Relaxed surfaces of GaInNa2Ge4N8 (P1)

Miller indices refer to the conventional cell with roughly a = 5.3 Å, b = 5.6 Å, c = 6.7 Å, alpha = 90.0°, beta = 90.2°, gamma = 90.0°. A slab's termination, or an adsorbate's site, needn't be the most stable one. Unless it was free, the lattice is the bulk crystal's, which may come from another functional.

A (010) slab (2 Ga, 8 Ge, 2 In, 16 N and 4 Na atoms), relaxed in r2SCAN+rVV10 with the first 16 atoms held:
32
Lattice="5.263 0 0 0.0166 6.7281 0 0 0 24.3174" pbc="T T F"
N 4.401 2.793 10.214
N 4.702 5.685 10.162
Ge 2.567 2.537 10.299
In 2.566 5.932 10.294
N 1.775 4.061 10.926
Ge 5.209 4.188 11.12
Na 5.116 0.902 11.237
N 2.188 1.045 11.355
N 4.825 4.267 12.962
Na 2.492 4.156 13.086
Ge 2.534 0.902 13.165
N 4.379 0.809 13.441
Ge 5.203 5.896 13.938
N 1.771 6.125 13.856
Ga 5.172 2.544 14.027
N 1.831 2.288 14.16
Na 2.438 4.141 7.035
N 4.853 4.217 7.391
N 4.413 0.776 7.844
Ge 2.632 0.822 7.918
Ge 5.176 5.733 8.313
N 1.787 6.031 8.25
Ga 5.147 2.638 8.391
N 1.857 2.314 8.563
N 4.665 5.745 15.743
N 4.369 2.712 15.802
Ge 2.485 2.41 15.947
In 2.486 6.042 15.94
Ge 5.272 4.159 16.302
N 1.761 4.067 16.53
N 2.215 1.035 17.056
Na 5.027 0.92 17.258

A (010) slab (3 Ga, 12 Ge, 3 In, 24 N and 6 Na atoms), relaxed in r2SCAN+rVV10 with the first 20 atoms held:
48
Lattice="5.263 0 0 0.0166 6.7281 0 0 0 29.8693" pbc="T T F"
Na 5.116 0.902 11.237
N 2.188 1.045 11.355
N 4.825 4.267 12.962
Na 2.492 4.156 13.086
Ge 2.534 0.902 13.165
N 4.379 0.809 13.441
Ge 5.203 5.896 13.938
N 1.771 6.125 13.856
Ga 5.172 2.544 14.027
N 1.831 2.288 14.16
N 4.677 5.702 15.714
N 4.376 2.81 15.766
In 2.541 5.95 15.846
Ge 2.542 2.555 15.851
N 1.75 4.079 16.478
Ge 5.184 4.206 16.672
Na 5.091 0.92 16.788
N 2.163 1.062 16.907
N 4.8 4.285 18.514
Na 2.467 4.173 18.638
Na 2.448 4.148 7.054
N 4.859 4.224 7.423
N 4.423 0.779 7.86
Ge 2.643 0.818 7.961
Ge 5.186 5.743 8.337
N 1.798 6.029 8.293
Ga 5.159 2.635 8.405
N 1.869 2.321 8.578
N 4.408 2.771 10.237
N 4.712 5.709 10.189
Ge 2.582 2.559 10.314
In 2.574 5.881 10.344
N 1.759 4.046 10.953
Ge 5.189 4.189 11.116
Ge 2.491 0.922 18.722
N 4.345 0.817 18.952
Ge 5.19 5.939 19.446
N 1.753 6.137 19.426
Ga 5.162 2.494 19.522
N 1.814 2.322 19.72
N 4.355 2.718 21.308
N 4.647 5.764 21.257
Ge 2.475 2.432 21.502
In 2.476 6.053 21.504
Ge 5.257 4.171 21.79
N 1.738 4.083 22.079
N 2.21 1.055 22.607
Na 5.016 0.939 22.794

A (012) slab (4 Ga, 16 Ge, 4 In, 32 N and 8 Na atoms), relaxed in r2SCAN+rVV10 with the first 32 atoms held:
64
Lattice="5.263 0 0 -0.0334 13.0015 0 0 0 24.8901" pbc="T T F"
N 1.754 8.26 10.283
N 2.163 11.732 10.448
N 1.759 4.683 10.521
Ge 5.193 4.915 10.514
Ge 5.186 8.211 10.522
Na 5.091 11.556 10.508
Ga 5.181 1.792 10.557
N 1.84 1.773 10.845
N 4.385 3.415 11.234
N 4.808 6.529 11.404
Ge 2.543 0.202 11.511
Ge 2.55 3.355 11.497
In 2.525 9.868 11.468
Na 2.475 6.578 11.564
N 4.66 9.627 11.611
N 4.387 0.389 11.734
N 1.762 0.009 13.156
N 2.172 3.481 13.321
Na 5.099 3.306 13.381
Ga 5.156 6.543 13.43
N 1.734 9.434 13.394
Ge 5.168 9.666 13.387
Ge 5.161 12.961 13.395
N 1.815 6.524 13.718
N 4.36 8.166 14.107
In 2.533 1.617 14.341
N 4.783 11.28 14.278
Ge 2.518 4.953 14.384
Ge 2.525 8.106 14.37
Na 2.45 11.328 14.437
N 4.669 1.376 14.484
N 4.362 5.14 14.607
N 1.708 3.577 7.236
Na 5.028 6.77 7.183
N 2.173 7.009 7.465
N 1.804 12.99 7.673
Ge 0.14 0.165 7.946
N 1.851 10.01 7.944
Ge 0.159 3.428 7.962
Ga 0.019 10.013 8.111
N 4.369 11.673 8.211
In 2.462 5.202 8.424
Na 2.565 1.937 8.519
N 4.802 1.744 8.603
Ge 2.489 8.341 8.576
Ge 2.518 11.604 8.567
N 4.606 4.872 8.717
N 4.357 8.601 8.882
N 1.725 4.734 16.064
N 2.126 8.208 16.223
N 1.729 1.225 16.327
Ge 5.128 1.517 16.273
Ge 5.126 4.679 16.329
Ga 5.133 11.306 16.309
Na 5.154 7.911 16.404
N 1.772 11.253 16.732
Ge 2.784 9.724 16.935
Ge 2.604 12.835 16.932
N 4.647 3.045 17.002
N 4.363 12.949 17.019
In 2.709 6.291 17.134
N 4.456 9.879 17.278
N 4.693 5.987 17.54
Na 2.4 3.12 17.654

A (01-2) slab (4 Ga, 16 Ge, 4 In, 32 N and 8 Na atoms), relaxed in r2SCAN+rVV10 with the first 32 atoms held:
64
Lattice="5.263 0 0 0.0666 12.965 0 0 0 24.8906" pbc="T T F"
N 1.825 5.501 10.291
N 1.881 1.815 10.442
Ge 5.259 5.4 10.5
Ge 5.278 8.613 10.536
Ga 5.222 2.062 10.593
Na 5.207 11.823 10.627
N 1.846 8.802 10.69
N 2.28 11.794 10.81
N 4.752 6.993 11.287
Ge 2.592 0.505 11.543
Na 2.542 3.699 11.487
N 4.875 3.863 11.519
In 2.616 7.007 11.567
Ge 2.626 10.171 11.623
N 4.426 0.71 11.718
N 4.47 9.886 11.686
N 1.8 0.755 13.172
N 1.923 10.034 13.324
Ge 5.234 0.654 13.381
Ge 5.253 3.867 13.417
Na 5.182 7.077 13.508
Ga 5.264 10.281 13.474
N 1.821 4.056 13.571
N 2.255 7.049 13.692
N 4.727 2.247 14.168
In 2.591 2.261 14.448
Ge 2.633 8.724 14.424
Na 2.584 11.918 14.368
N 4.916 12.082 14.4
Ge 2.601 5.425 14.504
N 4.445 5.141 14.567
N 4.468 8.929 14.599
Na 5.14 3.735 7.316
N 1.986 10.245 7.306
N 1.865 6.501 7.427
N 1.825 0.586 7.796
N 2.195 3.58 7.886
Ge 0.366 10.129 7.872
Ga 0.209 6.834 8.037
Ge 0.099 0.406 8.077
N 4.746 11.711 8.266
Na 2.687 8.362 8.364
Ge 2.54 5.237 8.553
In 2.664 11.712 8.616
Ge 2.542 2.069 8.706
N 4.906 8.654 8.671
N 4.415 1.724 8.831
N 4.413 5.461 8.811
N 1.844 8.897 16.079
N 1.846 5.273 16.236
Ge 5.255 8.74 16.281
Ge 5.289 12.022 16.301
Ga 5.167 5.617 16.457
N 2.2 2.314 16.619
Na 5.234 2.45 16.551
N 1.857 12.227 16.627
Ge 2.797 0.681 17.06
Ge 2.838 4.007 17.075
In 2.788 10.407 17.104
N 4.854 10.406 17.116
N 4.498 0.422 17.23
N 4.794 7.298 17.18
N 4.445 4.257 17.624
Na 2.474 7.091 17.636

A (01-2) slab (6 Ga, 24 Ge, 6 In, 48 N and 12 Na atoms), relaxed in r2SCAN+rVV10 with the first 32 atoms held:
96
Lattice="5.263 0 0 0.0666 12.965 0 0 0 30.6529" pbc="T T F"
N 1.8 0.755 13.172
N 1.923 10.034 13.324
Ge 5.234 0.654 13.381
Ge 5.253 3.867 13.417
Na 5.182 7.077 13.508
Ga 5.264 10.281 13.474
N 1.821 4.056 13.571
N 2.255 7.049 13.692
N 4.727 2.247 14.168
In 2.591 2.261 14.448
Ge 2.633 8.724 14.424
Na 2.584 11.918 14.368
N 4.916 12.082 14.4
Ge 2.601 5.425 14.504
N 4.445 5.141 14.567
N 4.468 8.929 14.599
N 1.842 8.974 16.053
N 1.898 5.288 16.205
Ge 5.276 8.873 16.262
Ge 5.294 12.087 16.299
Na 5.157 2.331 16.39
Ga 5.239 5.535 16.355
N 1.862 12.275 16.452
N 2.23 2.303 16.573
N 4.769 10.466 17.05
Na 2.559 7.172 17.25
Ge 2.608 3.978 17.305
N 4.891 7.336 17.281
In 2.633 10.48 17.33
N 4.42 0.395 17.448
Ge 2.576 0.679 17.385
N 4.443 4.183 17.481
Na 5.133 3.747 7.306
N 1.962 10.242 7.307
N 1.83 6.513 7.427
N 1.827 0.608 7.791
N 2.183 3.583 7.887
Ge 0.363 10.14 7.932
Ge 0.109 0.441 8.144
Ga 0.195 6.882 8.077
Na 2.698 8.37 8.335
N 4.759 11.739 8.307
Ge 2.513 5.242 8.531
In 2.672 11.729 8.576
Ge 2.549 2.077 8.714
N 4.385 5.477 8.805
N 4.899 8.677 8.753
N 4.424 1.77 8.876
N 1.787 5.495 10.276
N 1.86 1.792 10.435
Ge 5.231 5.381 10.475
Ge 5.295 8.609 10.644
Ga 5.23 2.138 10.673
N 1.869 8.796 10.652
Na 5.196 11.798 10.67
N 2.308 11.79 10.763
N 4.732 6.978 11.299
Ge 2.587 0.5 11.529
Na 2.521 3.712 11.451
N 4.842 3.877 11.544
In 2.593 6.973 11.536
Ge 2.623 10.167 11.608
N 4.428 0.712 11.714
N 4.473 9.9 11.716
N 1.82 4.236 18.942
N 1.887 0.549 19.097
Ga 5.232 0.793 19.204
Ge 5.249 4.136 19.156
Ge 5.229 7.365 19.187
N 1.796 7.585 19.333
Na 5.17 10.556 19.318
N 2.252 10.54 19.448
N 4.755 5.723 19.971
Na 2.542 2.442 20.116
N 4.926 2.564 20.146
In 2.623 5.808 20.101
Ge 2.676 12.186 20.18
N 4.412 8.595 20.324
Ge 2.589 8.942 20.287
N 4.483 12.489 20.347
N 1.879 12.362 21.835
Ge 5.262 2.533 22.046
N 1.846 8.766 22.009
Ge 5.287 12.24 22.02
Ga 5.17 9.098 22.231
N 2.231 5.8 22.305
Na 5.266 5.938 22.324
N 1.827 2.74 22.378
In 2.761 0.922 22.841
Ge 2.834 4.172 22.757
Ge 2.85 7.474 22.807
N 4.83 0.924 22.88
N 4.784 10.793 22.89
N 4.529 3.906 22.955
N 4.443 7.744 23.39
Na 2.492 10.575 23.407

A (012) slab (6 Ga, 24 Ge, 6 In, 48 N and 12 Na atoms), relaxed in r2SCAN+rVV10 with the first 32 atoms held:
96
Lattice="5.263 0 0 -0.0334 13.0015 0 0 0 30.6362" pbc="T T F"
N 1.762 0.009 13.156
N 2.172 3.481 13.321
Na 5.099 3.306 13.381
Ga 5.156 6.543 13.43
N 1.734 9.434 13.394
Ge 5.168 9.666 13.387
Ge 5.161 12.961 13.395
N 1.815 6.524 13.718
N 4.36 8.166 14.107
In 2.533 1.617 14.341
N 4.783 11.28 14.278
Ge 2.518 4.953 14.384
Ge 2.525 8.106 14.37
Na 2.45 11.328 14.437
N 4.669 1.376 14.484
N 4.362 5.14 14.607
N 1.737 4.76 16.029
N 2.147 8.232 16.194
N 1.742 1.183 16.267
Ge 5.176 1.416 16.26
Ge 5.169 4.711 16.268
Na 5.074 8.056 16.254
Ga 5.131 11.293 16.303
N 1.79 11.274 16.591
N 4.335 12.917 16.98
N 4.792 3.03 17.151
In 2.508 6.368 17.214
Ge 2.5 12.856 17.243
Na 2.459 3.078 17.311
Ge 2.493 9.704 17.257
N 4.644 6.127 17.357
N 4.337 9.891 17.48
N 1.663 3.539 7.209
Na 5.021 6.775 7.175
N 2.156 7.018 7.465
N 1.814 12.981 7.665
N 1.867 9.994 7.95
Ge 0.16 0.157 8.001
Ge 0.148 3.383 8.007
Ga 0.037 9.989 8.168
N 4.395 11.655 8.238
In 2.442 5.179 8.339
Na 2.581 1.926 8.497
Ge 2.541 11.595 8.546
Ge 2.5 8.332 8.591
N 4.811 1.721 8.691
N 4.576 4.859 8.701
N 4.368 8.56 8.918
N 1.745 8.292 10.298
N 1.715 4.659 10.43
N 2.214 11.722 10.415
Ge 5.157 4.933 10.486
Ge 5.199 8.161 10.568
Na 5.077 11.579 10.583
Ga 5.186 1.805 10.702
N 1.85 1.771 10.808
N 4.361 3.44 11.247
N 4.79 6.513 11.43
Ge 2.535 0.2 11.494
Ge 2.516 3.383 11.462
Na 2.448 6.538 11.51
In 2.533 9.855 11.461
N 4.667 9.622 11.612
N 4.378 0.384 11.759
N 1.731 9.537 18.919
N 1.715 5.914 19.148
Ge 5.143 6.147 19.144
Ge 5.158 9.448 19.11
N 2.094 12.994 19.068
Ga 5.111 3.028 19.182
Na 5.032 12.807 19.162
N 1.772 3.001 19.473
N 4.345 4.662 19.896
N 4.794 7.791 20.001
Ge 2.509 4.562 20.087
Na 2.438 7.808 20.1
In 2.507 11.179 20.078
Ge 2.494 1.442 20.164
N 4.615 10.807 20.209
N 4.326 1.665 20.319
N 1.701 1.231 21.83
N 2.107 4.696 21.952
Ga 5.122 7.81 22.023
Ge 5.087 10.997 21.986
Ge 5.096 1.178 22.058
N 1.687 10.741 22.061
Na 5.141 4.409 22.17
N 1.765 7.754 22.421
Ge 2.771 6.225 22.636
Ge 2.596 9.334 22.628
N 4.562 12.535 22.667
N 4.354 9.445 22.76
In 2.681 2.806 22.888
N 4.44 6.385 22.993
N 4.663 2.471 23.28
Na 2.358 12.612 23.402
